Relaxed structures from a DFT study of these cases:
- a 2-atom Bi cluster on bare cubic TaN(100), distorted
- a single Bi adatom on bare cubic TaN(100), distorted
- a 3-atom Bi cluster on bare cubic TaN(100), distorted
- a 4-atom Bi cluster on bare cubic TaN(100), distorted
- a 5-atom Bi cluster on bare cubic TaN(100), distorted
- a 6-atom Bi cluster on bare cubic TaN(100), distorted

They can include metastable forms and reference structures, such as a clean host or a free molecule. Learned potentials proposed many of the starting structures, and made any amorphous part.

A slab (Bi5N48Ta48), relaxed in PBEsol with the first 32 atoms held:
101
Lattice="12.4087 0 0 0 12.4087 0 0 0 23.4" pbc="T T F"
N 0 0 2
N 3.102 0 2
N 6.204 0 2
N 9.307 0 2
Ta 1.551 1.551 2
Ta 4.653 1.551 2
Ta 7.755 1.551 2
Ta 10.858 1.551 2
N 0 3.102 2
N 3.102 3.102 2
N 6.204 3.102 2
N 9.307 3.102 2
Ta 1.551 4.653 2
Ta 4.653 4.653 2
Ta 7.755 4.653 2
Ta 10.858 4.653 2
N 0 6.204 2
N 3.102 6.204 2
N 6.204 6.204 2
N 9.307 6.204 2
Ta 1.551 7.755 2
Ta 4.653 7.755 2
Ta 7.755 7.755 2
Ta 10.858 7.755 2
N 0 9.306 2
N 3.102 9.306 2
N 6.204 9.306 2
N 9.307 9.306 2
Ta 1.551 10.858 2
Ta 4.653 10.858 2
Ta 7.755 10.858 2
Ta 10.858 10.858 2
Ta 0.195 0 4.11
Ta 2.982 0 4.148
Ta 6.373 -0.001 4.102
N 4.691 1.386 4.138
N 10.885 1.383 4.105
N 1.597 1.714 4.133
N 7.758 1.723 4.114
Ta 3.293 3.099 4.104
N 1.574 4.49 4.109
N 7.763 4.477 4.105
N 4.674 4.832 4.103
N 10.874 4.801 4.113
Ta 9.187 6.203 4.138
N 4.674 7.576 4.103
N 10.874 7.607 4.113
N 1.574 7.918 4.109
N 7.763 7.931 4.104
Ta 3.294 9.31 4.104
N 1.597 10.694 4.133
N 7.758 10.684 4.115
N 4.69 11.022 4.138
N 10.885 11.025 4.104
Ta 9.194 -0.001 4.197
Ta 6.045 3.089 4.188
Ta 9.45 3.102 4.189
Ta 12.317 3.075 4.198
Ta 0.136 6.204 4.201
Ta 2.968 6.204 4.18
Ta 6.355 6.204 4.204
Ta 6.045 9.319 4.187
Ta 9.45 9.306 4.189
Ta 12.317 9.333 4.197
N 12.312 0 6.237
Ta 7.843 1.538 6.207
Ta 10.807 1.606 6.209
N 3.085 3.195 6.234
Ta 10.866 4.646 6.207
Ta 1.487 4.726 6.214
Ta 4.719 4.68 6.198
Ta 7.751 4.69 6.202
Ta 1.488 7.682 6.214
Ta 4.719 7.728 6.197
Ta 7.751 7.718 6.201
Ta 10.866 7.763 6.207
N 3.085 9.213 6.234
Ta 10.806 10.803 6.209
Ta 7.843 10.869 6.207
N 6.281 12.407 6.243
N 3.124 0 6.327
Ta 1.555 1.508 6.431
Ta 4.628 1.576 6.438
N 6.247 3.1 6.441
N 6.247 9.308 6.441
Ta 4.628 10.832 6.439
Ta 1.555 10.901 6.431
N 9.348 0 6.532
N 12.403 3.105 6.476
N 3.097 6.204 6.46
N 9.313 6.204 6.522
N 12.403 9.304 6.475
N 9.296 3.153 6.552
N 6.231 6.204 6.613
N 12.352 6.205 6.586
N 9.295 9.255 6.553
Bi 5.523 0 8.834
Bi 3.078 2.432 8.842
Bi 3.077 9.978 8.843
Bi 0.656 0.001 8.854
Bi 3.102 0.001 10.8

A slab (Bi5N48Ta48, net moment 0.8 μB), relaxed in r2SCAN+rVV10 with the first 32 atoms held:
101
Lattice="12.4087 0 0 0 12.4087 0 0 0 23.4" pbc="T T F"
N 0 0 2
N 3.102 0 2
N 6.204 0 2
N 9.307 0 2
Ta 1.551 1.551 2
Ta 4.653 1.551 2
Ta 7.755 1.551 2
Ta 10.858 1.551 2
N 0 3.102 2
N 3.102 3.102 2
N 6.204 3.102 2
N 9.307 3.102 2
Ta 1.551 4.653 2
Ta 4.653 4.653 2
Ta 7.755 4.653 2
Ta 10.858 4.653 2
N 0 6.204 2
N 3.102 6.204 2
N 6.204 6.204 2
N 9.307 6.204 2
Ta 1.551 7.755 2
Ta 4.653 7.755 2
Ta 7.755 7.755 2
Ta 10.858 7.755 2
N 0 9.306 2
N 3.102 9.306 2
N 6.204 9.306 2
N 9.307 9.306 2
Ta 1.551 10.858 2
Ta 4.653 10.858 2
Ta 7.755 10.858 2
Ta 10.858 10.858 2
N 4.634 1.355 4.12
N 10.838 1.382 4.091
N 1.589 1.738 4.081
N 7.775 1.725 4.123
Ta 3.294 3.1 4.14
Ta 9.489 3.101 4.126
N 1.555 4.461 4.143
N 7.758 4.468 4.145
N 4.617 4.837 4.123
N 10.87 4.819 4.132
Ta 9.136 6.184 4.123
N 10.845 7.547 4.123
N 4.608 7.61 4.103
N 1.541 7.936 4.059
N 7.763 7.931 4.134
Ta 3.239 9.344 4.137
N 1.52 10.712 4.121
N 4.657 11.035 4.067
N 10.853 11.031 4.061
Ta 2.898 12.381 4.135
Ta 9.149 12.401 4.138
Ta 0.163 0.025 4.157
Ta 6.071 3.098 4.213
Ta 2.908 6.218 4.164
Ta 6.291 6.21 4.222
Ta 9.494 9.296 4.162
Ta 12.261 9.312 4.184
N 7.774 10.671 4.159
Ta 12.283 3.058 4.301
Ta 0.149 6.212 4.272
Ta 6.047 9.317 4.257
Ta 6.318 12.385 4.272
Ta 7.682 1.475 6.223
Ta 4.764 1.645 6.214
Ta 10.979 4.585 6.24
Ta 1.522 4.69 6.232
Ta 4.783 4.718 6.228
Ta 7.661 4.754 6.242
Ta 7.664 7.695 6.23
Ta 10.907 7.733 6.206
Ta 7.66 10.921 6.238
N 9.285 3.135 6.334
Ta 4.777 7.704 6.25
Ta 1.521 7.765 6.326
N 0.084 9.346 6.341
N 3.054 9.334 6.261
Ta 4.638 10.807 6.338
Ta 10.942 10.777 6.343
N 0.017 12.307 6.315
N 3.07 12.375 6.276
N 9.284 12.384 6.348
Ta 1.465 1.419 6.355
Ta 10.883 1.651 6.387
N 3.156 3.129 6.356
N 3.134 6.186 6.413
N 9.306 6.2 6.415
N 9.28 9.278 6.373
N 6.131 0.007 6.64
N 0.12 3.111 6.582
N 6.268 3.127 6.619
N 12.386 6.184 6.635
N 6.261 9.301 6.591
N 6.207 6.22 6.885
Ta 1.546 10.838 7.067
Bi 1.471 0.687 9.238
Bi 1.666 8.558 9.181
Bi 3.759 10.685 9.179
Bi 11.634 10.81 9.228
Bi 10.824 1.452 9.257

A slab (Bi5N48Ta48, net moment 0.2 μB), relaxed in RPBE with the first 32 atoms held:
101
Lattice="12.4087 0 0 0 12.4087 0 0 0 23.4" pbc="T T F"
N 0 0 2
N 3.102 0 2
N 6.204 0 2
N 9.307 0 2
Ta 1.551 1.551 2
Ta 4.653 1.551 2
Ta 7.755 1.551 2
Ta 10.858 1.551 2
N 0 3.102 2
N 3.102 3.102 2
N 6.204 3.102 2
N 9.307 3.102 2
Ta 1.551 4.653 2
Ta 4.653 4.653 2
Ta 7.755 4.653 2
Ta 10.858 4.653 2
N 0 6.204 2
N 3.102 6.204 2
N 6.204 6.204 2
N 9.307 6.204 2
Ta 1.551 7.755 2
Ta 4.653 7.755 2
Ta 7.755 7.755 2
Ta 10.858 7.755 2
N 0 9.306 2
N 3.102 9.306 2
N 6.204 9.306 2
N 9.307 9.306 2
Ta 1.551 10.858 2
Ta 4.653 10.858 2
Ta 7.755 10.858 2
Ta 10.858 10.858 2
N 10.852 1.391 4.127
N 1.572 1.719 4.111
N 10.865 7.562 4.142
N 1.532 7.913 4.097
N 4.657 11.007 4.102
N 10.854 11.018 4.098
Ta 0.144 0.013 4.206
N 4.646 1.372 4.153
N 7.761 1.702 4.175
Ta 3.259 3.101 4.184
Ta 9.464 3.092 4.182
N 1.547 4.48 4.166
N 7.76 4.483 4.181
N 4.627 4.818 4.175
N 10.885 4.795 4.181
Ta 2.949 6.227 4.22
Ta 9.173 6.179 4.192
N 4.628 7.626 4.152
N 7.764 7.911 4.175
Ta 3.212 9.333 4.186
Ta 9.473 9.294 4.205
Ta 12.283 9.315 4.224
N 1.529 10.721 4.155
N 7.775 10.682 4.167
Ta 2.93 12.382 4.179
Ta 9.18 12.406 4.195
Ta 6.093 3.099 4.26
Ta 0.142 6.214 4.336
Ta 6.288 6.206 4.255
Ta 6.07 9.315 4.318
Ta 6.304 12.38 4.32
Ta 12.287 3.052 4.353
Ta 7.693 1.514 6.319
Ta 4.753 1.641 6.298
Ta 10.948 4.638 6.33
Ta 1.527 4.695 6.311
Ta 4.763 4.707 6.32
Ta 7.671 4.732 6.327
Ta 4.761 7.703 6.341
Ta 7.68 7.7 6.314
Ta 10.88 7.724 6.279
Ta 7.682 10.903 6.306
Ta 1.486 1.444 6.447
Ta 1.546 7.768 6.433
N 3.054 9.345 6.36
N 0.082 9.352 6.423
Ta 4.635 10.82 6.439
Ta 10.94 10.806 6.431
N 0.032 12.322 6.414
N 3.068 12.372 6.372
Ta 10.853 1.641 6.506
N 3.143 3.125 6.454
N 9.274 3.146 6.451
N 3.136 6.182 6.544
N 9.282 9.281 6.468
N 9.288 12.396 6.454
N 9.304 6.198 6.566
N 6.163 0.01 6.737
N 0.082 3.128 6.658
N 12.398 6.202 6.749
N 6.253 9.299 6.694
N 6.245 3.123 6.772
N 6.212 6.214 6.989
Ta 1.553 10.852 7.205
Bi 1.677 8.537 9.348
Bi 3.804 10.697 9.348
Bi 1.477 0.738 9.388
Bi 10.779 1.525 9.427
Bi 11.609 10.835 9.376

A slab (Bi5N48Ta48, net moment 0.9 μB), relaxed in r2SCAN+rVV10 with the first 32 atoms held:
101
Lattice="12.4087 0 0 0 12.4087 0 0 0 23.4" pbc="T T F"
N 0 0 2
N 3.102 0 2
N 6.204 0 2
N 9.307 0 2
Ta 1.551 1.551 2
Ta 4.653 1.551 2
Ta 7.755 1.551 2
Ta 10.858 1.551 2
N 0 3.102 2
N 3.102 3.102 2
N 6.204 3.102 2
N 9.307 3.102 2
Ta 1.551 4.653 2
Ta 4.653 4.653 2
Ta 7.755 4.653 2
Ta 10.858 4.653 2
N 0 6.204 2
N 3.102 6.204 2
N 6.204 6.204 2
N 9.307 6.204 2
Ta 1.551 7.755 2
Ta 4.653 7.755 2
Ta 7.755 7.755 2
Ta 10.858 7.755 2
N 0 9.306 2
N 3.102 9.306 2
N 6.204 9.306 2
N 9.307 9.306 2
Ta 1.551 10.858 2
Ta 4.653 10.858 2
Ta 7.755 10.858 2
Ta 10.858 10.858 2
Ta 2.941 0.004 4.141
Ta 9.154 0.012 4.136
N 1.596 1.738 4.114
N 7.778 1.743 4.125
Ta 3.307 3.114 4.125
Ta 9.495 3.109 4.118
N 1.596 4.48 4.139
N 10.876 4.838 4.128
N 4.667 4.859 4.115
Ta 2.939 6.215 4.139
Ta 9.155 6.211 4.141
N 4.657 7.586 4.11
N 10.867 7.59 4.098
N 7.77 7.923 4.061
N 1.573 7.95 4.099
Ta 3.311 9.32 4.094
Ta 9.48 9.308 4.098
N 1.57 10.68 4.118
N 7.767 10.705 4.062
N 4.661 11.042 4.126
N 10.854 11.037 4.135
N 4.661 1.371 4.156
N 10.874 1.384 4.164
Ta 6.104 3.112 4.237
Ta 12.323 3.107 4.237
N 7.788 4.483 4.155
Ta 0.148 6.224 4.243
Ta 0.138 12.403 4.244
Ta 6.351 6.238 4.292
Ta 6.089 9.312 4.269
Ta 12.27 9.311 4.294
Ta 6.341 12.391 4.289
Ta 7.67 1.523 6.226
Ta 1.463 1.582 6.212
Ta 4.723 1.589 6.232
Ta 10.96 1.617 6.243
Ta 1.463 4.601 6.223
Ta 4.723 4.601 6.21
Ta 10.963 4.569 6.223
Ta 7.667 4.671 6.241
Ta 1.513 7.676 6.207
N 3.095 9.308 6.215
N 9.282 9.304 6.225
Ta 1.525 10.932 6.216
N 9.351 0.049 6.311
N 9.351 6.165 6.307
Ta 7.728 7.674 6.34
Ta 7.746 10.942 6.342
N 3.098 0.027 6.376
N 3.117 3.1 6.431
N 9.318 3.101 6.383
N 3.094 6.18 6.357
Ta 4.774 7.866 6.375
Ta 10.969 7.914 6.386
Ta 10.969 10.702 6.365
Ta 4.781 10.757 6.388
N 6.377 9.312 6.508
N 6.134 0.019 6.626
N 12.377 0.002 6.605
N 6.121 6.183 6.609
N 12.375 6.191 6.58
N 0.208 9.312 6.567
N 6.233 3.099 6.692
N 0.037 3.096 6.793
Bi 4.11 9.323 8.945
Bi 8.317 7.263 9.205
Bi 10.774 9.125 9.191
Bi 8.493 11.28 9.177
Bi 6.636 9.348 10.562

A slab (Bi5N48Ta48), relaxed in RPBE with the first 32 atoms held:
101
Lattice="12.4087 0 0 0 12.4087 0 0 0 23.4" pbc="T T F"
N 0 0 2
N 3.102 0 2
N 6.204 0 2
N 9.307 0 2
Ta 1.551 1.551 2
Ta 4.653 1.551 2
Ta 7.755 1.551 2
Ta 10.858 1.551 2
N 0 3.102 2
N 3.102 3.102 2
N 6.204 3.102 2
N 9.307 3.102 2
Ta 1.551 4.653 2
Ta 4.653 4.653 2
Ta 7.755 4.653 2
Ta 10.858 4.653 2
N 0 6.204 2
N 3.102 6.204 2
N 6.204 6.204 2
N 9.307 6.204 2
Ta 1.551 7.755 2
Ta 4.653 7.755 2
Ta 7.755 7.755 2
Ta 10.858 7.755 2
N 0 9.306 2
N 3.102 9.306 2
N 6.204 9.306 2
N 9.307 9.306 2
Ta 1.551 10.858 2
Ta 4.653 10.858 2
Ta 7.755 10.858 2
Ta 10.858 10.858 2
N 10.858 7.605 4.133
N 1.557 7.924 4.147
N 7.744 7.911 4.097
Ta 3.272 9.306 4.137
N 1.557 10.688 4.147
N 7.744 10.702 4.098
N 4.667 11.017 4.15
N 10.858 11.007 4.134
N 4.666 1.382 4.176
N 10.865 1.381 4.178
N 1.575 1.708 4.163
N 7.784 1.705 4.163
Ta 3.262 3.102 4.177
Ta 9.463 3.102 4.195
N 1.574 4.496 4.163
N 7.783 4.499 4.164
N 4.666 4.822 4.176
N 10.866 4.822 4.176
Ta 2.971 6.206 4.179
Ta 9.166 6.221 4.202
N 4.667 7.596 4.15
Ta 9.437 9.307 4.175
Ta 2.971 12.406 4.179
Ta 9.166 12.391 4.204
Ta 6.127 3.102 4.256
Ta 12.323 3.101 4.263
Ta 0.115 6.221 4.293
Ta 6.336 6.226 4.326
Ta 0.115 12.391 4.293
Ta 6.336 12.386 4.324
Ta 6.097 9.307 4.359
Ta 12.269 9.306 4.354
Ta 1.464 1.593 6.302
Ta 4.736 1.625 6.317
Ta 7.671 1.608 6.313
Ta 10.928 1.613 6.315
Ta 1.464 4.611 6.301
Ta 4.736 4.578 6.316
Ta 7.671 4.596 6.315
Ta 10.929 4.59 6.314
Ta 1.52 7.675 6.3
N 3.071 9.307 6.29
Ta 1.519 10.938 6.299
N 3.103 0.037 6.444
N 9.334 0.037 6.444
N 3.103 6.166 6.444
N 9.336 6.165 6.442
Ta 7.737 7.696 6.446
N 9.292 9.306 6.361
Ta 7.735 10.912 6.448
N 3.103 3.102 6.543
Ta 4.729 7.853 6.459
Ta 10.957 7.865 6.494
Ta 10.957 10.746 6.495
Ta 4.73 10.758 6.46
N 9.314 3.102 6.559
N 0.177 9.306 6.642
N 6.322 9.304 6.634
N 6.156 0.029 6.681
N 12.382 0.022 6.708
N 6.155 6.174 6.683
N 12.382 6.182 6.708
N 0.013 3.102 6.907
N 6.214 3.101 6.965
Bi 3.874 9.301 9.05
Bi 11.01 9.301 9.258
Bi 8.289 7.634 9.444
Bi 8.28 10.943 9.453
Bi 6.207 9.278 10.984

A slab (Bi6N48Ta48), relaxed in PBEsol with the first 32 atoms held:
102
Lattice="12.4087 0 0 0 12.4087 0 0 0 23.4" pbc="T T F"
N 0 0 2
N 3.102 0 2
N 6.204 0 2
N 9.307 0 2
Ta 1.551 1.551 2
Ta 4.653 1.551 2
Ta 7.755 1.551 2
Ta 10.858 1.551 2
N 0 3.102 2
N 3.102 3.102 2
N 6.204 3.102 2
N 9.307 3.102 2
Ta 1.551 4.653 2
Ta 4.653 4.653 2
Ta 7.755 4.653 2
Ta 10.858 4.653 2
N 0 6.204 2
N 3.102 6.204 2
N 6.204 6.204 2
N 9.307 6.204 2
Ta 1.551 7.755 2
Ta 4.653 7.755 2
Ta 7.755 7.755 2
Ta 10.858 7.755 2
N 0 9.306 2
N 3.102 9.306 2
N 6.204 9.306 2
N 9.307 9.306 2
Ta 1.551 10.858 2
Ta 4.653 10.858 2
Ta 7.755 10.858 2
Ta 10.858 10.858 2
Ta 0.169 0.01 4.131
Ta 6.339 0.025 4.123
N 4.653 1.418 4.112
N 10.85 1.375 4.076
N 1.559 1.685 4.134
N 7.767 1.724 4.062
Ta 6.029 3.099 4.138
Ta 12.269 3.073 4.114
N 1.542 4.489 4.071
N 7.753 4.485 4.114
N 4.655 4.825 4.074
N 10.885 4.814 4.118
Ta 6.347 6.207 4.147
N 4.648 7.588 4.123
N 10.873 7.579 4.121
N 1.559 7.924 4.118
N 7.746 7.92 4.127
N 1.549 10.69 4.106
N 7.741 10.699 4.113
N 4.668 11.018 4.084
N 10.857 11.023 4.115
Ta 2.983 0.015 4.159
Ta 9.174 0.02 4.224
Ta 3.24 3.096 4.163
Ta 9.438 3.087 4.228
Ta 0.175 6.2 4.157
Ta 2.975 6.175 4.229
Ta 9.19 6.197 4.199
Ta 3.237 9.322 4.232
Ta 6.048 9.317 4.162
Ta 9.422 9.305 4.198
Ta 12.262 9.292 4.15
N 6.156 0.044 6.242
N 0.016 3.101 6.233
Ta 10.79 4.627 6.224
Ta 7.835 4.714 6.212
Ta 7.831 7.73 6.215
Ta 1.618 7.78 6.207
Ta 4.581 7.806 6.218
Ta 10.801 7.797 6.213
Ta 1.607 10.848 6.191
Ta 10.778 10.798 6.201
Ta 7.814 10.863 6.223
N 3.074 0.089 6.343
Ta 7.758 1.503 6.292
Ta 10.842 1.614 6.327
N 3.113 2.974 6.332
N 6.191 3.045 6.262
Ta 4.639 4.544 6.326
Ta 1.572 4.67 6.287
Ta 4.647 10.838 6.293
N 0.053 12.397 6.298
N 0 6.244 6.376
N 6.216 6.219 6.39
N 6.224 9.273 6.408
N 9.257 3.109 6.52
N 3.137 6.223 6.521
N 12.398 9.314 6.463
N 9.357 12.396 6.518
N 9.346 6.214 6.632
N 3.09 9.311 6.624
N 9.279 9.303 6.655
Ta 1.52 1.623 6.882
Ta 4.65 1.529 7.002
Bi 7.025 1.454 9.132
Bi 11.799 1.692 9.084
Bi 1.245 4.078 9.125
Bi 5.021 11.619 9.125
Bi 4.859 3.687 9.175
Bi 2.762 1.36 9.506

A slab (Bi6N48Ta48), relaxed in PBEsol with the first 32 atoms held:
102
Lattice="12.4087 0 0 0 12.4087 0 0 0 23.4" pbc="T T F"
N 0 0 2
N 3.102 0 2
N 6.204 0 2
N 9.307 0 2
Ta 1.551 1.551 2
Ta 4.653 1.551 2
Ta 7.755 1.551 2
Ta 10.858 1.551 2
N 0 3.102 2
N 3.102 3.102 2
N 6.204 3.102 2
N 9.307 3.102 2
Ta 1.551 4.653 2
Ta 4.653 4.653 2
Ta 7.755 4.653 2
Ta 10.858 4.653 2
N 0 6.204 2
N 3.102 6.204 2
N 6.204 6.204 2
N 9.307 6.204 2
Ta 1.551 7.755 2
Ta 4.653 7.755 2
Ta 7.755 7.755 2
Ta 10.858 7.755 2
N 0 9.306 2
N 3.102 9.306 2
N 6.204 9.306 2
N 9.307 9.306 2
Ta 1.551 10.858 2
Ta 4.653 10.858 2
Ta 7.755 10.858 2
Ta 10.858 10.858 2
Ta 6.345 0.006 4.14
N 4.643 1.385 4.124
N 10.884 1.384 4.125
N 1.546 1.723 4.122
N 7.746 1.719 4.122
N 1.545 4.485 4.065
N 7.739 4.494 4.12
N 4.661 4.825 4.108
N 10.852 4.832 4.107
Ta 0.172 6.221 4.125
Ta 2.939 6.212 4.133
N 4.635 7.595 4.122
N 10.847 7.594 4.068
N 1.559 7.896 4.128
N 7.747 7.935 4.104
Ta 6.022 9.308 4.121
Ta 12.283 9.283 4.138
N 1.544 10.692 4.069
N 7.739 10.694 4.111
N 4.652 11.036 4.072
N 10.885 11.019 4.11
Ta 3.216 3.12 4.231
Ta 6.056 3.099 4.158
Ta 9.428 3.105 4.191
Ta 12.262 3.116 4.159
Ta 6.337 6.223 4.166
Ta 9.185 6.218 4.22
Ta 3.221 9.303 4.192
Ta 9.44 9.307 4.22
Ta 0.171 12.4 4.163
Ta 2.969 12.386 4.231
Ta 9.194 12.407 4.191
Ta 1.602 1.528 6.211
Ta 7.826 1.53 6.212
Ta 4.591 1.598 6.21
Ta 10.788 1.566 6.213
Ta 4.623 4.569 6.21
Ta 10.777 4.587 6.221
Ta 7.8 4.655 6.207
N 12.403 6.233 6.242
Ta 7.814 7.696 6.211
N 6.297 9.315 6.235
Ta 7.839 10.902 6.213
Ta 10.778 10.869 6.209
Ta 1.537 4.675 6.286
N 3.057 6.241 6.306
Ta 10.842 7.786 6.296
N 0.028 9.257 6.288
Ta 1.607 10.809 6.274
Ta 4.612 10.817 6.286
N 6.215 0.015 6.375
N 12.397 0.015 6.401
N 12.384 3.059 6.419
N 6.215 6.189 6.405
Ta 4.596 7.878 6.405
N 2.972 9.2 6.368
N 3.13 0.01 6.542
N 6.211 3.087 6.461
N 9.272 9.308 6.543
N 9.329 0.016 6.648
N 3.068 3.093 6.579
N 9.278 3.091 6.646
N 9.323 6.173 6.559
Ta 1.506 7.674 7.005
Bi 5.542 9.658 8.853
Bi 1.121 5.351 9.139
Bi 1.09 10.061 9.122
Bi 3.702 6.954 9.163
Bi 11.628 7.706 9.17
Bi 3.352 9.34 10.915

A slab (Bi6N48Ta48), relaxed in PBEsol with the first 32 atoms held:
102
Lattice="12.4087 0 0 0 12.4087 0 0 0 23.4" pbc="T T F"
N 0 0 2
N 3.102 0 2
N 6.204 0 2
N 9.307 0 2
Ta 1.551 1.551 2
Ta 4.653 1.551 2
Ta 7.755 1.551 2
Ta 10.858 1.551 2
N 0 3.102 2
N 3.102 3.102 2
N 6.204 3.102 2
N 9.307 3.102 2
Ta 1.551 4.653 2
Ta 4.653 4.653 2
Ta 7.755 4.653 2
Ta 10.858 4.653 2
N 0 6.204 2
N 3.102 6.204 2
N 6.204 6.204 2
N 9.307 6.204 2
Ta 1.551 7.755 2
Ta 4.653 7.755 2
Ta 7.755 7.755 2
Ta 10.858 7.755 2
N 0 9.306 2
N 3.102 9.306 2
N 6.204 9.306 2
N 9.307 9.306 2
Ta 1.551 10.858 2
Ta 4.653 10.858 2
Ta 7.755 10.858 2
Ta 10.858 10.858 2
Ta 9.157 0.015 4.145
N 4.657 1.368 4.118
N 10.876 1.396 4.117
N 1.56 1.724 4.128
N 7.744 1.703 4.109
Ta 3.272 3.107 4.148
Ta 9.467 3.096 4.099
N 1.575 4.498 4.118
N 7.74 4.475 4.075
N 4.671 4.805 4.065
N 10.865 4.814 4.116
Ta 2.989 6.227 4.139
N 4.669 7.613 4.145
N 10.853 7.574 4.107
N 1.548 7.906 4.08
N 7.778 7.923 4.067
Ta 3.285 9.28 4.125
Ta 6.052 9.296 4.147
Ta 9.469 9.298 4.139
N 1.558 10.681 4.107
N 7.781 10.692 4.111
N 4.643 11.021 4.078
N 10.866 11.018 4.128
Ta 0.12 0.014 4.223
Ta 6.087 3.102 4.241
Ta 12.277 3.114 4.248
Ta 0.134 6.191 4.245
Ta 6.345 6.213 4.167
Ta 9.131 6.185 4.158
Ta 12.298 9.284 4.218
Ta 2.955 12.399 4.154
Ta 6.329 12.393 4.262
Ta 1.483 1.543 6.214
Ta 4.675 1.568 6.208
N 9.285 3.096 6.206
Ta 1.459 4.649 6.226
Ta 10.945 7.822 6.201
Ta 10.936 10.843 6.205
Ta 1.474 10.94 6.204
Ta 7.734 10.938 6.213
Ta 7.703 1.504 6.336
Ta 10.864 1.604 6.344
Ta 4.683 4.678 6.294
Ta 7.775 4.656 6.306
Ta 10.838 4.683 6.331
N 3.137 6.231 6.281
N 6.127 6.252 6.304
N 9.331 6.303 6.32
Ta 1.575 7.72 6.304
Ta 7.672 7.709 6.288
N 3.128 9.286 6.259
N 6.196 9.263 6.317
Ta 4.721 10.799 6.309
N 9.335 12.354 6.346
N 3.079 0.027 6.426
N 3.087 3.089 6.404
N 9.334 9.326 6.372
N 6.219 3.094 6.513
N 6.157 0.009 6.589
N 12.379 0.024 6.605
N 0.007 3.117 6.612
N 12.376 6.216 6.569
N 0.059 9.328 6.567
Ta 4.661 7.766 6.972
Bi 9.224 1.632 8.93
Bi 9.185 4.652 8.949
Bi 4.685 5.541 9.162
Bi 2.53 7.706 9.179
Bi 6.911 7.652 9.175
Bi 4.716 9.863 9.177

A slab (Bi6N48Ta48), relaxed in PBEsol with the first 32 atoms held:
102
Lattice="12.4087 0 0 0 12.4087 0 0 0 23.4" pbc="T T F"
N 0 0 2
N 3.102 0 2
N 6.204 0 2
N 9.307 0 2
Ta 1.551 1.551 2
Ta 4.653 1.551 2
Ta 7.755 1.551 2
Ta 10.858 1.551 2
N 0 3.102 2
N 3.102 3.102 2
N 6.204 3.102 2
N 9.307 3.102 2
Ta 1.551 4.653 2
Ta 4.653 4.653 2
Ta 7.755 4.653 2
Ta 10.858 4.653 2
N 0 6.204 2
N 3.102 6.204 2
N 6.204 6.204 2
N 9.307 6.204 2
Ta 1.551 7.755 2
Ta 4.653 7.755 2
Ta 7.755 7.755 2
Ta 10.858 7.755 2
N 0 9.306 2
N 3.102 9.306 2
N 6.204 9.306 2
N 9.307 9.306 2
Ta 1.551 10.858 2
Ta 4.653 10.858 2
Ta 7.755 10.858 2
Ta 10.858 10.858 2
Ta 2.946 0 4.143
Ta 9.145 0 4.136
N 4.639 1.385 4.12
N 10.838 1.386 4.118
N 1.556 1.723 4.121
N 7.758 1.729 4.116
Ta 9.453 3.116 4.139
N 1.555 4.487 4.099
N 7.753 4.495 4.076
N 4.659 4.824 4.059
N 10.863 4.824 4.109
Ta 2.949 6.204 4.119
Ta 9.141 6.205 4.142
N 4.659 7.584 4.06
N 10.864 7.585 4.108
N 1.556 7.921 4.099
N 7.752 7.914 4.078
Ta 9.452 9.292 4.139
N 1.556 10.684 4.12
N 7.757 10.679 4.115
N 4.64 11.024 4.119
N 10.837 11.022 4.118
Ta 0.104 0 4.2
Ta 6.318 0 4.203
Ta 3.257 3.122 4.154
Ta 6.076 3.131 4.228
Ta 12.292 3.116 4.219
Ta 0.155 6.204 4.242
Ta 3.257 9.287 4.153
Ta 6.075 9.277 4.227
Ta 12.292 9.293 4.218
Ta 6.328 6.205 4.258
Ta 1.483 1.497 6.205
Ta 4.719 1.539 6.204
Ta 7.697 1.498 6.203
Ta 10.93 1.541 6.202
Ta 10.891 4.591 6.21
Ta 10.89 7.818 6.21
Ta 1.484 10.912 6.204
Ta 4.718 10.873 6.204
Ta 7.698 10.913 6.204
Ta 10.93 10.867 6.202
Ta 4.698 4.617 6.292
Ta 7.693 4.684 6.332
Ta 1.476 4.758 6.345
N 3.137 6.205 6.251
N 9.316 6.204 6.298
Ta 1.475 7.652 6.344
Ta 7.693 7.725 6.334
Ta 4.698 7.792 6.294
N 3.097 0.001 6.437
N 9.307 0.001 6.434
N 3.087 3.06 6.355
N 9.317 3.055 6.372
N 3.087 9.349 6.353
N 9.316 9.353 6.372
N 6.233 3.057 6.521
N 6.165 6.204 6.493
N 12.266 6.205 6.497
N 6.233 9.352 6.517
N 6.189 0.001 6.647
N 0.031 3.092 6.561
N 0.031 9.316 6.56
N 12.383 0 6.654
Bi 1.429 6.207 9.082
Bi 4.102 4.634 9.174
Bi 8.314 4.707 9.217
Bi 8.316 7.713 9.222
Bi 4.102 7.783 9.179
Bi 6.209 6.208 10.827
